Relaxed structures: Fm-3m Mg2Ge(111) on R-3m Sb2Te3(0001)

1 cell of Mg2Ge(111) on 1 of Sb2Te3(0001), with [01-1] along [1-210]; the film is strained by −4.5% and −4.5% in the plane and +2.5% along its normal. The learned potential PET-MAD placed the film on the substrate, for up to three pairs of terminations. DFT then relaxed up to 6 Å on each side of the interface, with the rest of the substrate held and the rest of the film rigid, and the same atoms of each slab alone.

The interface (7 Ge, 14 Mg, 6 Sb and 9 Te atoms), relaxed in r2SCAN+rVV10:
36
Lattice="4.2821 0 0 -2.141 3.7084 0 0 0 69.12" pbc="T T F"
Te 0.005 0 6.885
Sb 2.145 1.239 8.577
Te 0.002 2.474 10.549
Sb 0 0 12.516
Te 2.141 1.236 14.217
Te 0 2.472 17.246
Sb 0 0 18.948
Te 2.141 1.236 20.921
Sb 0 2.472 22.895
Te 0 0 24.596
Te 2.141 1.236 27.625
Sb 0 2.472 29.326
Te 2.138 3.708 31.345
Sb 2.151 1.228 33.244
Te -0.013 2.476 34.955
Mg -0.005 2.459 37.865
Ge 2.15 3.687 38.843
Mg 2.159 1.209 39.794
Mg 2.145 3.688 41.62
Ge 2.149 1.213 42.63
Mg 0.014 2.446 43.576
Mg 2.155 1.21 45.415
Ge 0.014 2.446 46.372
Mg 2.155 3.682 47.329
Mg 0.014 2.447 49.168
Ge 2.155 3.682 50.125
Mg 2.155 1.21 51.082
Mg 2.155 3.683 52.921
Ge 2.155 1.21 53.878
Mg 0.014 2.446 54.835
Mg 2.155 1.21 56.674
Ge 0.014 2.447 57.615
Mg -2.126 3.683 58.593
Mg 0.015 2.448 60.403
Ge -2.126 3.683 61.424
Mg 2.155 1.212 62.253

The strained slab of Fm-3m Mg2Ge(111) alone (7 Ge and 14 Mg atoms), relaxed in r2SCAN+rVV10:
21
Lattice="4.2821 0 0 -2.141 3.7084 0 0 0 38.4" pbc="T T F"
Mg 0.01 2.446 7.106
Ge 2.151 3.682 7.902
Mg 2.151 1.21 8.91
Mg 2.15 3.682 10.731
Ge 2.149 1.21 11.698
Mg 0.008 2.447 12.651
Mg 2.149 1.211 14.49
Ge 0.008 2.447 15.447
Mg 2.149 3.683 16.404
Mg 0.008 2.447 18.243
Ge 2.149 3.683 19.2
Mg 2.149 1.21 20.157
Mg 2.149 3.683 21.996
Ge 2.149 1.211 22.953
Mg 0.008 2.447 23.91
Mg 2.149 1.211 25.749
Ge 0.008 2.447 26.69
Mg 2.15 3.683 27.668
Mg 0.008 2.448 29.477
Ge 2.149 3.684 30.499
Mg 2.149 1.213 31.328
